Relaxed surfaces of Y12Cu5Sb (Immm)

Miller indices refer to the conventional cell with roughly a = 9.3 Å, b = 9.5 Å, c = 10.1 Å. A slab's termination, or an adsorbate's site, needn't be the most stable one. Unless it was free, the lattice is the bulk crystal's, which may come from another functional.

A (100) slab (15 Cu, 3 Sb and 36 Y atoms), relaxed in PBEsol:
54
Lattice="9.5157 0 0 0 10.1168 0 0 0 28.6445" pbc="T T F"
Y 0 3.2 7.911
Y 0 6.917 7.911
Y 1.911 0 8.008
Y 7.605 0 8.008
Cu 0 1.209 9.628
Y 2.985 2.912 9.606
Y 6.531 2.912 9.606
Y 2.985 7.205 9.606
Y 6.531 7.205 9.606
Cu 0 8.907 9.628
Cu 1.268 5.058 9.676
Cu 8.248 5.058 9.676
Sb 4.758 0 9.763
Cu 4.758 5.058 10.324
Y 0 3.214 11.451
Y 0 6.902 11.451
Y 1.753 0 11.635
Y 7.762 0 11.635
Y 2.966 5.058 12.399
Y 6.55 5.058 12.399
Y 4.758 1.864 12.468
Y 4.758 8.253 12.468
Cu 0 0 14.322
Cu 3.47 0 14.322
Cu 6.046 0 14.322
Y 1.823 2.192 14.322
Y 7.693 2.192 14.322
Cu 4.758 3.837 14.322
Sb 0 5.058 14.322
Cu 4.758 6.28 14.322
Y 1.823 7.924 14.322
Y 7.693 7.924 14.322
Y 4.758 1.864 16.177
Y 2.966 5.058 16.245
Y 6.55 5.058 16.245
Y 4.758 8.253 16.177
Y 1.753 0 17.009
Y 7.762 0 17.009
Y 0 3.214 17.193
Y 0 6.902 17.193
Cu 4.758 5.058 18.32
Sb 4.758 0 18.881
Cu 0 1.209 19.016
Y 2.985 2.912 19.038
Y 6.531 2.912 19.038
Cu 1.268 5.058 18.968
Cu 8.248 5.058 18.968
Y 2.985 7.205 19.038
Y 6.531 7.205 19.038
Cu 0 8.907 19.016
Y 1.911 0 20.636
Y 7.605 0 20.636
Y 0 3.2 20.733
Y 0 6.917 20.733

A (110) slab (10 Cu, 2 Sb and 24 Y atoms), relaxed in PBEsol with the first 14 atoms held:
36
Lattice="8.3492 0 0 -2.2199 8.0487 0 0 0 28.5804" pbc="T T F"
Cu 4.861 2.656 11.921
Y -0.609 2.758 12.256
Y 3.309 7.902 12.256
Y 2.58 1.524 13.021
Y 5.346 5.156 13.021
Y 0.51 5.97 13.622
Sb 8.211 0.105 14.29
Cu 2.927 4.129 14.29
Y 5.343 2.289 14.958
Y 0.507 3.103 15.56
Y 3.273 6.735 15.56
Y 2.544 0.357 16.324
Y 6.462 5.501 16.324
Cu 0.992 5.603 16.659
Cu -1.611 7.585 8.356
Y 0.598 5.903 8.463
Y 0.153 2.378 8.953
Y 3.877 7.269 8.953
Y 3.418 1.353 9.579
Y 5.733 4.394 9.579
Cu 6.236 1.609 10.144
Cu -0.346 5.077 10.934
Cu 1.143 7.032 10.934
Y -1.651 7.615 10.959
Y 2.495 4.458 11.187
Y 3.385 3.781 17.325
Cu 4.753 1.182 17.638
Cu 6.253 3.153 17.638
Y 7.55 0.608 17.683
Cu -0.545 6.773 18.438
Y 0.144 3.997 18.976
Y 2.314 6.847 18.976
Y 2.051 1.173 19.641
Y 5.544 5.759 19.641
Y 5.446 2.211 20.11
Sb 2.98 4.089 20.432

A (101) slab (10 Cu, 2 Sb and 24 Y atoms), relaxed in PBEsol with the first 13 atoms held:
36
Lattice="8.3492 0 0 2.9266 7.8195 0 0 0 28.1562" pbc="T T F"
Y 4.8 1.115 12.61
Y 2.727 4.105 12.61
Y 7.563 3.164 12.983
Y 5.615 5.974 12.983
Y 10.675 7.403 13.624
Cu 8.449 5.859 13.671
Sb 2.082 1.444 14.485
Y 4.764 3.304 15.346
Cu 6.99 4.848 15.298
Y 9.825 4.733 15.987
Y 7.876 7.543 15.987
Y 7.713 1.773 16.36
Y 4.364 6.602 16.36
Sb 8.305 5.76 7.973
Cu 1.836 1.273 8.548
Y 10.786 7.48 8.512
Y 4.666 1.067 9.243
Y 2.635 3.996 9.243
Y 7.555 3.079 9.406
Y 5.532 5.997 9.406
Cu 7.065 0.802 11.008
Cu 5.129 3.557 10.963
Y 8.66 6.005 11.036
Cu 3.228 6.335 11.008
Y 1.597 1.107 11.14
Y 2.563 1.777 17.831
Cu 10.213 7.083 17.941
Cu 5.438 2.082 17.95
Cu 3.856 4.363 17.95
Y 6.787 4.707 17.978
Y 9.901 4.661 19.514
Y 7.836 7.639 19.514
Y 7.829 1.689 19.649
Y 4.326 6.741 19.649
Cu 2.323 1.611 20.445
Y 4.666 3.236 20.407

A (011) slab (20 Cu, 4 Sb and 48 Y atoms), relaxed in PBEsol:
72
Lattice="8.3492 0 0 -1.9439 15.4211 0 0 0 29.1628" pbc="T T F"
Sb 3.111 2.059 8.075
Y 5.708 3.793 8.197
Y 0.583 11.547 8.34
Y 5.683 0.419 8.889
Y 2.561 5.068 8.851
Cu -0.401 5.278 8.885
Y 0.523 8.075 8.933
Y 5.727 12.825 8.943
Cu 2.796 13.019 8.884
Y 0.292 2.52 9.73
Y 0.496 14.715 9.738
Y 3.343 10.279 9.837
Y 5.653 6.812 9.865
Cu 2.744 7.395 10.31
Cu 5.97 15.122 10.32
Cu 6.35 4.055 10.907
Y 6.914 10.194 10.92
Y 3.777 2.519 11.047
Cu 1.057 11.907 11.033
Y 0.262 5.702 11.39
Y 3.43 13.46 11.389
Cu 4.332 8.472 11.823
Cu 1.162 0.755 11.869
Y 6.692 1.239 12.337
Y 1.467 8.982 12.331
Y -1.414 13.351 12.328
Y 3.678 5.683 12.353
Y 1.262 3.047 13.347
Y 6.505 7.743 13.328
Y 4.5 10.756 13.329
Y 1.376 15.417 13.356
Cu -0.972 10.494 13.623
Cu 4.159 2.786 13.697
Y 6.416 4.31 13.913
Y 1.31 11.995 13.972
Sb 0.822 6.139 14.582
Sb 4.07 13.845 14.581
Y 3.582 7.989 15.19
Y 0.42 0.253 15.25
Cu 2.677 1.777 15.466
Cu 5.864 9.49 15.54
Y 5.574 1.516 15.815
Y 3.516 4.567 15.807
Y 0.393 9.228 15.834
Y 6.736 12.241 15.835
Y 0.144 3.324 16.826
Y 6.306 6.633 16.835
Y 3.425 11.002 16.832
Y 1.215 14.301 16.809
Cu 5.674 3.808 17.294
Cu 0.56 11.512 17.34
Y 1.462 6.524 17.773
Y 4.63 14.282 17.773
Y 3.059 2.044 18.116
Cu 3.835 8.077 18.13
Y 6.328 9.79 18.243
Cu 0.486 0.508 18.255
Cu 7.271 4.862 18.843
Cu 2.148 12.589 18.853
Y 1.549 9.705 19.325
Y -0.761 13.172 19.298
Y 6.544 2.043 19.433
Y 4.396 5.269 19.425
Y -0.835 7.158 20.22
Y 4.369 11.909 20.229
Y 1.153 4.144 20.273
Cu 2.096 6.965 20.279
Cu 5.293 14.706 20.277
Y 2.331 14.916 20.312
Y 4.309 8.437 20.823
Y 1.128 0.77 20.966
Sb 3.725 2.504 21.088
